Relaxed point defects in Cu2CdSnSe3S (Cm)

Each is one defect in a periodic cell, named by the atoms that it adds and removes. Nearby atoms may have rearranged, and its site needn't be the most stable one. Unless it was free, the lattice is the bulk crystal's, which may come from another functional.

Cu in place of one S atom (Cd6Cu13S5Se18Sn6, charge -1), relaxed in r2SCAN:
48
Lattice="4.052 -8.1832 -5.6634 4.1202 -8.1832 5.6595 -8.1722 -8.1832 0.0039" pbc="T T T"
Cu 3.656 -8.322 -5.092
S -0.114 -12.271 -4.414
Cd -2.602 -16.201 -3.338
Sn 2.22 -8.197 -3.012
Cd 1.962 -12.286 -2.894
Sn -2.051 -12.243 -2.869
Se -2.041 -18.285 -1.43
Se -2.107 -14.346 -1.409
Se 2.143 -18.404 -1.254
Se 2.091 -14.413 -1.301
Se -5.887 -10.237 -1.338
Se -1.996 -10.223 -1.293
Se 2.05 -10.172 -1.315
Se 1.998 -6.245 -1.294
Se -2.007 -5.927 -1.27
Se 6.192 -14.255 -1.247
Cu 0.156 -22.342 -0.19
Cu -0.043 -14.561 -0.153
Cu 0.31 -2.438 -0.226
Cu -0.032 -18.283 -0.069
Cu 4.112 -10.392 -0.086
Cu -4.131 -14.232 -0.02
Cu -0.035 -6.405 0.013
Cu 4.095 -14.268 0.1
Cu -3.923 -10.362 0.116
Cu 0.024 -10.233 0.057
Cu -3.977 -6.036 0.089
Cu 4.129 -18.428 0.195
Se -0.001 -12.455 1.01
Se 4.112 -8.232 1.13
Se 0.026 -20.405 1.19
S -0.085 -16.395 1.21
S -4.104 -12.329 1.249
S 4.006 -12.284 1.164
Se -4.095 -8.202 1.217
S -0.047 -8.304 1.264
Se 0.128 -4.263 1.252
Se 4.039 -16.297 1.376
Sn -2.032 -16.394 2.717
Cd 5.968 -12.366 2.709
Cd -1.982 -12.267 2.699
Sn -6.005 -12.221 2.827
Sn 1.984 -11.897 2.77
Sn -2.033 -8.234 2.773
Cd 2.02 -8.227 2.791
Cd 1.876 -16.194 2.856
Se -1.871 -14.399 4.368
Se 2.311 -9.73 4.955

Cu in place of one S atom (Cd6Cu13S5Se18Sn6, charge -3), loosely relaxed in r2SCAN:
48
Lattice="4.052 -8.1832 -5.6634 4.1202 -8.1832 5.6595 -8.1722 -8.1832 0.0039" pbc="T T T"
Cu 3.492 -8.334 -5.131
S -0.101 -12.266 -4.391
Cd -2.676 -15.926 -3.686
Sn 2.144 -8.28 -2.98
Sn -2.042 -12.234 -2.826
Cd 1.962 -12.237 -2.846
Sn -1.979 -20.428 -2.727
Se -2.059 -18.193 -1.52
Se -2.13 -14.403 -1.446
Se -5.903 -10.273 -1.401
Se 2.11 -18.404 -1.296
Se 2.097 -14.419 -1.305
Se 2.022 -6.22 -1.277
Se -1.983 -5.923 -1.268
Se -2.03 -10.225 -1.222
Se 2.023 -10.22 -1.184
Se 6.341 -14.304 -1.108
Cu -0.073 -14.627 -0.198
Cu 0.318 -2.409 -0.192
Cu -0.09 -18.291 -0.114
Cu 4.19 -10.364 -0.093
Cu 0.354 -22.53 -0.005
Cu -4.109 -14.234 0.014
Cu 0.007 -6.343 0.022
Cu 4.131 -14.306 0.087
Cu -4.008 -10.365 0.142
Cu -0.013 -10.192 0.12
Cu -3.971 -6.018 0.098
Cu 4.068 -18.444 0.204
Se -0.016 -12.497 0.953
Se 0.099 -20.411 1.144
S 4.071 -12.297 1.12
S -0.108 -16.422 1.217
Se -4.04 -8.193 1.225
Se 4.111 -8.228 1.166
S -4.17 -12.325 1.264
S 0.022 -8.252 1.289
Se 0.118 -4.223 1.303
Se 3.907 -16.331 1.372
Cd -1.999 -12.209 2.593
Cd 6.045 -12.429 2.655
Sn 1.998 -11.928 2.699
Sn -1.984 -8.218 2.749
Sn -2.029 -16.366 2.751
Cd 1.822 -16.22 2.904
Cd 2.047 -8.196 2.864
Se -1.787 -14.294 4.247
Se 2.258 -9.835 4.924

Cu in place of one S atom (Cd6Cu13S5Se18Sn6, charge -2, atomic moments summing to 0.7 μB), relaxed in r2SCAN:
48
Lattice="4.052 -8.1832 -5.6634 4.1202 -8.1832 5.6595 -8.1722 -8.1832 0.0039" pbc="T T T"
Cu 3.577 -8.382 -5.073
S -0.116 -12.265 -4.393
Cd -2.63 -15.953 -3.577
Sn 2.134 -8.238 -3.003
Cd 1.965 -12.259 -2.878
Sn -1.955 -20.405 -2.779
Sn -2.049 -12.215 -2.839
Se -2.065 -18.218 -1.508
Se -2.113 -14.352 -1.423
Se -5.906 -10.261 -1.375
Se 2.112 -18.405 -1.281
Se 2.115 -14.412 -1.311
Se -2.009 -10.207 -1.254
Se 2.035 -10.196 -1.258
Se 2.003 -6.24 -1.289
Se -1.997 -5.903 -1.273
Se 6.3 -14.252 -1.167
Cu -0.042 -14.597 -0.192
Cu 0.299 -2.48 -0.232
Cu -0.093 -18.291 -0.118
Cu 4.157 -10.385 -0.101
Cu 0.288 -22.506 0.018
Cu -4.125 -14.237 -0.002
Cu -0.026 -6.39 0.016
Cu 4.134 -14.291 0.083
Cu -3.975 -10.358 0.125
Cu 0.016 -10.221 0.09
Cu -3.977 -6.018 0.091
Cu 4.063 -18.431 0.216
Se 0.002 -12.483 0.982
S 4.045 -12.296 1.135
Se 4.105 -8.239 1.146
Se 0.071 -20.402 1.166
S -0.099 -16.413 1.197
Se -4.043 -8.193 1.218
S -4.136 -12.324 1.252
S 0.006 -8.285 1.285
Se 0.132 -4.272 1.294
Se 3.941 -16.307 1.372
Cd -1.986 -12.245 2.645
Sn -2.028 -16.383 2.726
Cd 6.011 -12.405 2.675
Sn 2.003 -11.896 2.723
Sn -1.997 -8.224 2.757
Cd 1.827 -16.189 2.885
Cd 2.044 -8.206 2.864
Se -1.835 -14.35 4.309
Se 2.275 -9.804 4.972

Cu in place of one Se atom (Cd6Cu13S6Se17Sn6, charge +1), relaxed in r2SCAN:
48
Lattice="4.052 -8.1832 -5.6634 4.1202 -8.1832 5.6595 -8.1722 -8.1832 0.0039" pbc="T T T"
S -0.092 -12.302 -4.492
S 3.939 -8.162 -4.412
Cd -2.127 -16.393 -2.996
Cd 1.991 -12.206 -2.994
Sn -2.015 -12.274 -2.936
Cd 1.989 -4.237 -2.873
Sn 2.05 -7.879 -2.777
Se 2.092 -10.102 -1.368
Se -2.034 -6.121 -1.375
Se -2.012 -18.469 -1.336
Se 2.04 -18.37 -1.309
Se -2.045 -14.299 -1.348
Se 2.061 -14.324 -1.346
Se 6.141 -14.284 -1.304
Se -2.021 -10.274 -1.334
Se -6.159 -10.214 -1.339
Cu 2.032 -6.097 -0.914
Cu 4.092 -10.422 -0.083
Cu -4.101 -10.308 -0.094
Cu 0.045 -10.137 -0.064
Cu 0.023 -22.645 -0.023
Cu 4.086 -18.542 -0.031
Cu -0.009 -18.327 0.026
Cu -0.001 -14.443 -0.042
Cu 4.073 -14.228 0.03
Cu -4.074 -6.058 -0.008
Cu -0.016 -1.852 -0.009
Cu -0.237 -6.235 0.171
Cu -3.864 -14.212 0.255
Se 0.094 -12.282 1.107
Se -4.011 -8.206 1.124
Se 4.104 -8.243 1.097
Se 0.146 -4.084 1.051
Se 0.043 -20.495 1.16
S -0.067 -16.371 1.173
Se 4.234 -16.381 1.152
S 4.072 -12.295 1.217
S -4.154 -12.229 1.161
S -0.049 -8.223 1.177
Cd 2.049 -16.402 2.626
Sn -1.998 -16.372 2.704
Cd -2.032 -12.272 2.7
Sn 2.11 -12.259 2.717
Cd 1.989 -8.18 2.737
Sn -6.06 -12.299 2.755
Sn -2.005 -8.173 2.75
Se -1.993 -14.38 4.335
Se 2.082 -10.281 4.345

Cu in place of one Se atom (Cd6Cu13S6Se17Sn6, charge -1), loosely relaxed in r2SCAN:
48
Lattice="4.052 -8.1832 -5.6634 4.1202 -8.1832 5.6595 -8.1722 -8.1832 0.0039" pbc="T T T"
S 4.054 -8.174 -4.39
S -0.163 -12.271 -4.318
Cd -1.503 -16.145 -3.783
Cd 1.995 -12.359 -2.894
Sn 2.1 -8.182 -2.907
Sn -2.134 -12.197 -2.789
Se -1.992 -18.225 -1.536
Se -2.02 -14.383 -1.469
Se -6.208 -10.202 -1.361
Se 2.101 -18.312 -1.297
Se 2.087 -14.468 -1.35
Se 2.08 -10.214 -1.333
Se 2.072 -6.158 -1.323
Se 6.145 -14.203 -1.229
Se -2.156 -6.19 -1.068
Se -2.075 -10.103 -1.044
Cu -0.047 -18.278 -0.093
Cu -0.022 -14.461 -0.125
Cu -4.249 -10.581 -0.118
Cu 4.203 -10.313 -0.132
Cu -3.998 -14.24 -0.032
Cu 0.033 -6.313 0.016
Cu -0.006 -22.623 0.068
Cu 4.069 -18.554 0.069
Cu 4.048 -14.176 0.05
Cu 0.096 -10.114 0.101
Cu -0.006 -1.928 0.131
Cu -4.333 -5.991 0.152
Cu -3.439 -8.263 0.362
Se 0.058 -20.411 1.111
Se 0.082 -12.334 1.129
Se -4.002 -16.394 1.155
S -0.015 -16.368 1.179
Se 4.146 -16.356 1.187
S 3.984 -12.224 1.196
Se 0.091 -4.136 1.159
S -4.13 -12.344 1.252
S 0.243 -8.189 1.274
Sn -1.997 -8.234 2.5
Cd 6.072 -12.309 2.642
Sn -1.953 -16.352 2.706
Cd 2.009 -16.324 2.751
Sn 2.064 -12.328 2.82
Sn -6.08 -12.216 2.792
Cd -2.033 -12.178 2.754
Cd 2.148 -8.185 2.886
Se -2.071 -14.338 4.303
Se 2.092 -10.326 4.464

Cu in place of one Se atom (Cd6Cu13S6Se17Sn6, charge -3), loosely relaxed in r2SCAN:
48
Lattice="4.052 -8.1832 -5.6634 4.1202 -8.1832 5.6595 -8.1722 -8.1832 0.0039" pbc="T T T"
S -0.086 -12.326 -4.505
S 3.954 -8.215 -4.462
Cd -2.126 -16.391 -3.009
Cd 1.989 -12.503 -2.99
Sn -2.013 -12.267 -2.975
Sn 1.985 -8.006 -2.838
Cd -5.555 -12.954 -1.956
Se 2.185 -10.357 -1.551
Se -6.143 -10.342 -1.398
Se -2.161 -6.063 -1.419
Se -2.085 -18.468 -1.305
Se 1.985 -14.434 -1.26
Se -1.992 -14.262 -1.34
Se 6.065 -14.266 -1.315
Se -2.036 -10.27 -1.331
Se 1.858 -18.444 -1.068
Cu 2.042 -6.819 -0.562
Cu 0.136 -10.169 -0.278
Cu 4.035 -18.574 -0.059
Cu 0.015 -1.873 -0.076
Cu -0.073 -22.633 0.021
Cu -4.011 -14.004 -0.007
Cu 4.021 -10.406 0.019
Cu -4.146 -10.234 -0.033
Cu -4.181 -6.11 0.025
Cu -0.026 -14.42 0.064
Cu 3.985 -14.15 0.09
Cu -0.339 -6.115 0.061
Cu -0.184 -18.38 0.204
S 0.561 -8.071 0.526
Se -4.087 -16.253 1.013
Se 4.13 -16.421 1.066
Se 0.04 -12.191 1.148
Se 0.083 -4.052 1.076
Se -3.971 -8.179 1.245
Se -0.095 -20.558 1.348
S -0.129 -16.363 1.252
S 4.195 -12.272 1.342
S -4.046 -12.146 1.291
Cd 2.029 -16.388 2.629
Sn 2.161 -12.215 2.637
Sn -2.108 -16.425 2.741
Sn -6.055 -12.274 2.726
Cd 1.918 -8.143 2.66
Sn -1.676 -8.365 2.765
Cd -2.008 -12.188 2.874
Se 2.045 -10.245 4.312
Se -2.089 -14.381 4.358

Cu in place of one Cd atom (Cd5Cu13S6Se18Sn6, charge -1), relaxed in r2SCAN:
48
Lattice="4.052 -8.1832 -5.6634 4.1202 -8.1832 5.6595 -8.1722 -8.1832 0.0039" pbc="T T T"
S -0.101 -12.282 -4.454
S -4.014 -16.361 -4.338
Cu -2.17 -16.364 -2.988
Sn -2.041 -12.337 -2.894
Cd 1.977 -12.269 -2.943
Sn 2.147 -8.179 -2.928
Se -2.031 -18.286 -1.438
Se -2.042 -14.447 -1.447
Se 2.038 -18.361 -1.313
Se 2.057 -14.372 -1.306
Se 6.16 -14.247 -1.292
Se -2.041 -10.296 -1.29
Se -6.125 -10.181 -1.303
Se 2.061 -10.176 -1.3
Se 2.077 -6.18 -1.3
Se -2.048 -6.106 -1.309
Cu -0.064 -14.469 -0.083
Cu 4.163 -10.35 -0.074
Cu 0.031 -22.674 0.018
Cu 4.083 -18.538 -0.034
Cu -0.075 -18.29 -0.023
Cu -4.01 -14.217 -0.019
Cu 4.089 -14.203 0.027
Cu -4.101 -10.303 0.026
Cu -0.008 -10.127 0.035
Cu -0.002 -6.262 -0.034
Cu -4.081 -6.092 0.084
Cu 0.004 -1.89 0.085
Se 0.072 -20.467 1.121
Se 4.201 -16.384 1.147
Se 0.068 -12.321 1.123
Se -4.019 -16.385 1.151
S -0.054 -16.372 1.212
S -4.138 -12.287 1.189
S 4.037 -12.259 1.198
S -0.086 -8.183 1.217
Se 0.087 -4.106 1.153
Se -4.191 -8.204 1.268
Sn -1.992 -16.362 2.748
Cd 2.038 -16.391 2.713
Cd -2.075 -12.267 2.708
Sn 2.091 -12.268 2.744
Cd 6.109 -12.274 2.711
Sn -2.076 -8.179 2.718
Cd 1.993 -8.155 2.729
Sn -6.057 -12.209 2.773
Se -1.975 -14.359 4.355
Se 2.115 -10.26 4.37

Cu in place of one Sn atom (Cd6Cu13S6Se18Sn5, charge -3), loosely relaxed in r2SCAN:
48
Lattice="4.052 -8.1832 -5.6634 4.1202 -8.1832 5.6595 -8.1722 -8.1832 0.0039" pbc="T T T"
S -0.073 -12.275 -4.46
S 4.015 -8.169 -4.43
Cd -1.971 -16.35 -3.028
Cd 1.971 -12.445 -2.862
Sn -2.009 -12.274 -2.92
Sn 2.052 -8.184 -2.908
Se 2.047 -18.191 -1.382
Se 2.053 -14.525 -1.394
Se -2.022 -18.44 -1.306
Se -2.035 -14.283 -1.294
Se 6.12 -14.281 -1.317
Se -2.021 -10.267 -1.304
Se -6.087 -10.166 -1.277
Se 2.054 -10.225 -1.348
Se 2.05 -6.162 -1.295
Se -2.041 -6.087 -1.303
Cu 3.999 -18.543 -0.082
Cu 0.072 -14.464 -0.077
Cu -0.005 -22.624 -0.032
Cu 0.065 -18.27 -0.045
Cu -4.085 -14.198 0.038
Cu 3.989 -14.208 -0.042
Cu 4.084 -10.349 -0.036
Cu 0.014 -10.101 0.045
Cu -0.03 -6.308 0.03
Cu 0.001 -1.923 0.036
Cu -4.045 -10.263 0.086
Cu -4.086 -6.096 0.102
Se 0.062 -20.459 1.147
Se 4.163 -16.383 1.119
Se 0.048 -12.301 1.14
Se 0.069 -4.11 1.149
Se -4.044 -16.386 1.171
S -0.071 -16.371 1.208
S -4.122 -12.258 1.228
S 4.034 -12.285 1.198
S -0.162 -8.206 1.232
Se -3.865 -8.176 1.26
Cd 1.851 -8.188 2.647
Cd 2.018 -16.361 2.704
Sn 2.081 -12.266 2.734
Cd 6.092 -12.247 2.728
Cu -1.903 -8.182 2.678
Sn -2.001 -16.34 2.762
Sn -6.073 -12.265 2.75
Cd -2.054 -12.103 2.827
Se -1.983 -14.326 4.356
Se 2.087 -10.261 4.365

Cu in place of one Sn atom (Cd6Cu13S6Se18Sn5, charge -2, atomic moments summing to 0.9 μB), relaxed in r2SCAN:
48
Lattice="4.052 -8.1832 -5.6634 4.1202 -8.1832 5.6595 -8.1722 -8.1832 0.0039" pbc="T T T"
S -0.082 -12.272 -4.466
S 4.012 -8.171 -4.434
Cd -1.983 -16.339 -3.022
Cd 1.967 -12.44 -2.876
Sn -2.015 -12.261 -2.916
Sn 2.056 -8.194 -2.913
Se 2.058 -18.17 -1.39
Se 2.046 -14.534 -1.383
Se 2.058 -10.231 -1.352
Se -2.02 -18.435 -1.305
Se -2.039 -14.268 -1.299
Se 6.11 -14.275 -1.308
Se -2.02 -10.261 -1.303
Se -6.091 -10.161 -1.278
Se 2.051 -6.178 -1.3
Se -2.042 -6.091 -1.298
Cu 3.999 -18.545 -0.087
Cu 0.066 -14.461 -0.072
Cu -0.005 -22.622 -0.033
Cu 0.075 -18.28 -0.036
Cu -4.086 -14.198 0.034
Cu 3.981 -14.212 -0.028
Cu 4.084 -10.346 -0.033
Cu 0.026 -10.105 0.031
Cu -0.014 -6.34 0.025
Cu 0 -1.934 0.038
Cu -4.042 -10.263 0.079
Cu -4.102 -6.091 0.099
Se 0.065 -20.452 1.136
Se 4.166 -16.382 1.13
Se 0.058 -12.299 1.14
Se 0.072 -4.13 1.147
Se -4.043 -16.382 1.169
S -0.076 -16.368 1.21
S -4.131 -12.255 1.224
S 4.026 -12.283 1.206
S -0.143 -8.237 1.249
Se -3.869 -8.175 1.259
Cd 2.015 -16.357 2.705
Sn 2.08 -12.268 2.744
Cd 6.091 -12.244 2.729
Cu -1.898 -8.156 2.679
Cd 1.877 -8.184 2.668
Sn -2.008 -16.337 2.761
Sn -6.074 -12.266 2.755
Cd -2.053 -12.106 2.801
Se -1.99 -14.317 4.349
Se 2.091 -10.266 4.364

Cd in place of one S atom (Cd7Cu12S5Se18Sn6, charge +2), relaxed in r2SCAN:
48
Lattice="4.052 -8.1832 -5.6634 4.1202 -8.1832 5.6595 -8.1722 -8.1832 0.0039" pbc="T T T"
Cd -3.851 -16.347 -5.004
S -0.104 -12.284 -4.424
Sn -2.038 -12.261 -2.902
Cd 1.925 -12.277 -2.863
Sn 2.207 -8.199 -2.934
Cd -1.85 -16.356 -2.689
Se 2.077 -14.368 -1.251
Se 6.088 -14.279 -1.312
Se -2.017 -10.249 -1.316
Se 1.985 -10.173 -1.282
Se -6.023 -10.118 -1.262
Se 1.981 -6.217 -1.279
Se -2.039 -6.116 -1.31
Se -2.111 -18.505 -1.244
Se 2.049 -18.358 -1.241
Se -2.097 -14.218 -1.245
Cu 0.055 -22.095 -0.432
Cu 0.044 -2.444 -0.413
Cu -0.051 -18.26 0.001
Cu -0.007 -14.432 -0.03
Cu -4.187 -14.218 0.017
Cu -3.981 -10.357 0.03
Cu 3.972 -10.38 -0.001
Cu -0.052 -6.296 0.004
Cu 4.075 -18.511 0.082
Cu 4.089 -14.25 0.126
Cu -0.033 -10.149 0.053
Cu -3.985 -6.029 0.096
Se -4.059 -16.39 1.113
Se 0 -20.391 1.213
Se 4.21 -16.384 1.223
S -0.08 -16.344 1.206
S -4.134 -12.291 1.217
Se 0.038 -12.299 1.151
S 4.007 -12.282 1.246
Se -4.002 -8.207 1.167
S -0.102 -8.215 1.223
Se 0.031 -4.169 1.186
Cd 1.999 -16.364 2.691
Sn -2.035 -16.329 2.691
Sn -6.068 -12.261 2.731
Sn 2.06 -12.297 2.749
Cd -2.086 -12.213 2.75
Cd 1.989 -8.179 2.687
Cd 6.023 -12.302 2.803
Sn -1.983 -8.181 2.815
Se -1.883 -14.357 4.398
Se 2.017 -10.269 4.352

Cd in place of one S atom (Cd7Cu12S5Se18Sn6, charge -2), loosely relaxed in r2SCAN:
48
Lattice="4.052 -8.1832 -5.6634 4.1202 -8.1832 5.6595 -8.1722 -8.1832 0.0039" pbc="T T T"
Cd 4.04 -8.235 -5.054
S -0.123 -12.253 -4.416
Cd -2.246 -16.332 -3.188
Sn 2.046 -8.111 -3
Sn -2.056 -12.27 -2.869
Cd 1.917 -12.197 -2.855
Se -5.83 -10.286 -1.451
Se -2.143 -14.347 -1.374
Se -2.045 -18.351 -1.33
Se 2.149 -18.411 -1.268
Se 2.052 -14.377 -1.322
Se -2.008 -10.265 -1.273
Se 2.003 -10.128 -1.275
Se -2.026 -5.997 -1.26
Se 6.124 -14.233 -1.225
Se 1.935 -6.167 -1.218
Cu 0.172 -22.149 -0.473
Cu 0.382 -2.54 -0.312
Cu -0.074 -14.548 -0.162
Cu -0.004 -18.32 -0.044
Cu -4.169 -14.216 -0.003
Cu 4.062 -10.369 -0.047
Cu 4.004 -14.263 0.147
Cu -3.96 -10.378 0.121
Cu 0.007 -10.206 0.079
Cu -0.076 -6.412 0.059
Cu 4.158 -18.426 0.163
Cu -3.974 -6.021 0.15
Se -0.032 -12.452 0.987
Se 4.099 -8.21 1.123
Se 0.037 -20.444 1.17
S -0.107 -16.402 1.168
S 3.955 -12.269 1.177
Se -3.914 -8.22 1.21
Se 3.87 -16.332 1.327
S -4.164 -12.319 1.258
S 0.036 -8.307 1.299
Se 0.051 -4.248 1.265
Cd -2.009 -12.222 2.635
Sn -2.028 -16.39 2.694
Cd 5.949 -12.432 2.663
Sn -6.081 -12.22 2.817
Sn 1.912 -11.955 2.813
Sn -1.92 -8.219 2.792
Cd 2.066 -8.207 2.838
Cd 1.798 -16.264 2.875
Se -1.789 -14.352 4.281
Se 2.361 -9.83 4.884

Cd in place of one S atom (Cd7Cu12S5Se18Sn6, charge -4), loosely relaxed in r2SCAN:
48
Lattice="4.052 -8.1832 -5.6634 4.1202 -8.1832 5.6595 -8.1722 -8.1832 0.0039" pbc="T T T"
Cd 3.758 -8.266 -5.079
S -0.146 -12.243 -4.387
Cd -2.329 -16.347 -3.463
Sn 1.931 -8.183 -2.966
Cd 1.951 -12.21 -2.9
Sn -2.079 -12.266 -2.811
Sn -1.885 -20.483 -2.608
Se -2.188 -14.476 -1.495
Se -5.9 -10.279 -1.486
Se 2.083 -18.436 -1.358
Se -2.093 -18.055 -1.393
Se 2.056 -14.405 -1.32
Se -2.014 -10.173 -1.323
Se 1.921 -6.177 -1.263
Se -1.991 -5.832 -1.341
Se 1.955 -10.166 -1.244
Se 6.265 -14.634 -0.79
Cu 0.332 -22.209 -0.287
Cu -0.139 -14.624 -0.263
Cu 0.392 -2.519 -0.206
Cu -0.072 -18.264 -0.11
Cu 4.09 -10.32 -0.12
Cu -4.153 -14.261 -0.031
Cu -3.992 -10.319 0.02
Cu 4.047 -18.457 0.135
Cu -0.048 -10.158 0.096
Cu -0.075 -6.315 0.077
Cu -3.941 -5.92 0.062
Cu 4.02 -14.314 0.191
Se -0.097 -12.493 0.835
S -4.169 -12.28 1.067
S 3.982 -12.252 1.087
Se -3.903 -8.15 1.098
Se 0.049 -20.358 1.15
S -0.138 -16.376 1.191
Se 3.971 -8.193 1.192
S 0.033 -8.246 1.296
Se 3.756 -16.398 1.352
Se 0.096 -4.225 1.356
Cd -2.093 -12.209 2.456
Cd 5.959 -12.445 2.601
Sn 1.867 -11.85 2.611
Sn -2.091 -16.361 2.682
Sn -1.956 -8.208 2.752
Cd 1.711 -16.139 2.924
Cd 1.982 -8.299 3.007
Se -1.754 -14.277 4.192
Se 2.29 -10.106 4.934

Cd in place of one S atom (Cd7Cu12S5Se18Sn6, charge +1, atomic moments summing to 0.7 μB), loosely relaxed in r2SCAN:
48
Lattice="4.052 -8.1832 -5.6634 4.1202 -8.1832 5.6595 -8.1722 -8.1832 0.0039" pbc="T T T"
Cd -3.744 -16.352 -4.946
S -0.11 -12.284 -4.427
Sn 2.18 -8.201 -2.996
Sn -2.037 -12.275 -2.891
Cd 1.916 -12.236 -2.855
Cd -1.924 -16.353 -2.795
Se 2.042 -18.361 -1.255
Se 2.072 -14.351 -1.267
Se 6.085 -14.279 -1.281
Se -2.021 -10.267 -1.3
Se -6.014 -10.16 -1.312
Se 1.973 -10.153 -1.274
Se 1.974 -6.229 -1.277
Se -2.037 -6.107 -1.299
Se -2.1 -18.478 -1.246
Se -2.085 -14.24 -1.244
Cu 0.075 -22.126 -0.441
Cu 0.06 -2.435 -0.4
Cu -0.055 -18.276 0.014
Cu -0.004 -14.432 -0.03
Cu -4.186 -14.217 0.011
Cu -4.002 -10.364 0.04
Cu 3.975 -10.368 -0.007
Cu -0.048 -6.295 0.013
Cu 4.059 -18.507 0.087
Cu 4.058 -14.236 0.137
Cu -0.036 -10.125 0.063
Cu -4.002 -6.033 0.102
Se -4.059 -16.386 1.119
Se 0.019 -20.418 1.202
Se 4.114 -16.379 1.214
S -0.086 -16.348 1.201
S -4.158 -12.297 1.22
Se 0.053 -12.293 1.153
S 4.005 -12.264 1.242
Se -3.94 -8.21 1.171
S -0.061 -8.203 1.249
Se 0.026 -4.157 1.207
Cd 1.969 -16.37 2.717
Sn -2.031 -16.342 2.692
Cd -2.087 -12.202 2.719
Cd 2.014 -8.178 2.72
Sn -6.082 -12.254 2.759
Sn 2.066 -12.293 2.758
Cd 6.035 -12.349 2.782
Sn -1.956 -8.173 2.814
Se -1.865 -14.341 4.344
Se 2.025 -10.27 4.377

Cd in place of one S atom (Cd7Cu12S5Se18Sn6, charge -1, atomic moments summing to 0.7 μB), loosely relaxed in r2SCAN:
48
Lattice="4.052 -8.1832 -5.6634 4.1202 -8.1832 5.6595 -8.1722 -8.1832 0.0039" pbc="T T T"
Cd 4.02 -8.241 -5.053
S -0.122 -12.272 -4.422
Cd -2.259 -16.298 -3.105
Sn -2.053 -12.259 -2.875
Cd 1.925 -12.249 -2.877
Sn 2.074 -8.182 -2.945
Se -5.86 -10.241 -1.399
Se -2.055 -18.362 -1.327
Se 2.16 -18.403 -1.263
Se 2.072 -14.394 -1.31
Se -2.125 -14.307 -1.338
Se 6.125 -14.227 -1.251
Se -2.011 -10.242 -1.297
Se 1.998 -10.181 -1.264
Se 1.956 -6.198 -1.261
Se -2.008 -5.977 -1.275
Cu 0.145 -22.142 -0.424
Cu 0.316 -2.566 -0.368
Cu 0.002 -18.312 -0.064
Cu -0.047 -14.558 -0.142
Cu -4.179 -14.214 -0.006
Cu 4.053 -10.377 -0.039
Cu -0.055 -6.405 0.034
Cu 4.033 -14.263 0.139
Cu -3.941 -10.37 0.111
Cu -0.016 -10.236 0.078
Cu -3.968 -6.024 0.101
Cu 4.155 -18.436 0.178
Se -0.026 -12.46 1.004
Se 4.1 -8.209 1.116
Se 0.027 -20.416 1.19
S -0.093 -16.41 1.176
S -4.148 -12.313 1.248
S 3.961 -12.278 1.189
Se -3.974 -8.207 1.201
Se 0.071 -4.25 1.242
Se 3.96 -16.323 1.344
S -0.001 -8.309 1.27
Sn -2.028 -16.383 2.682
Cd 5.953 -12.384 2.683
Cd -2.011 -12.232 2.661
Sn -6.061 -12.213 2.8
Sn 1.926 -11.939 2.806
Sn -1.956 -8.224 2.783
Cd 2.041 -8.203 2.805
Cd 1.833 -16.237 2.852
Se -1.831 -14.37 4.314
Se 2.328 -9.806 4.878

Cd in place of one Se atom (Cd7Cu12S6Se17Sn6, charge +2), loosely relaxed in r2SCAN:
48
Lattice="4.052 -8.1832 -5.6634 4.1202 -8.1832 5.6595 -8.1722 -8.1832 0.0039" pbc="T T T"
S -0.093 -12.345 -4.446
S 3.98 -8.245 -4.449
Cd -2.122 -16.42 -2.968
Sn -2.013 -12.293 -2.892
Cd 1.964 -12.264 -2.938
Sn 2.048 -8.038 -2.886
Se -2.045 -6.16 -1.367
Se -2.018 -18.481 -1.293
Se 2.021 -18.402 -1.277
Se 2.044 -14.375 -1.319
Se -2.023 -14.332 -1.322
Se 6.141 -14.325 -1.264
Se -2.023 -10.298 -1.292
Se -6.116 -10.226 -1.314
Se 2.078 -10.145 -1.343
Cd 2.03 -5.918 -0.834
Cu 4.08 -10.438 -0.077
Cu -0.001 -1.916 -0.06
Cu 0.043 -22.728 -0.042
Cu 4.064 -18.627 -0.034
Cu 0.008 -14.489 0.003
Cu 4.059 -14.305 0.028
Cu -4.082 -10.337 -0.035
Cu 0.044 -10.167 -0.029
Cu -4.063 -6.084 0.029
Cu -0.015 -18.377 0.062
Cu -0.387 -6.24 0.302
Cu -3.722 -14.226 0.376
Se 0.099 -20.564 1.128
Se 4.194 -16.463 1.115
Se 0.082 -12.318 1.125
Se 4.122 -8.269 1.145
Se 0.129 -4.089 1.114
S -0.062 -16.419 1.201
S 4.006 -12.346 1.172
S -4.16 -12.249 1.22
S -0.064 -8.252 1.218
Se -4.016 -8.229 1.15
Cd -2.071 -20.315 2.538
Sn -1.977 -16.369 2.737
Cd 2.049 -16.45 2.651
Cd -2.019 -12.289 2.734
Sn 2.086 -12.294 2.737
Sn -6.065 -12.322 2.826
Sn -2.02 -8.218 2.781
Cd 1.987 -8.214 2.766
Se -1.966 -14.395 4.363
Se 2.071 -10.323 4.368
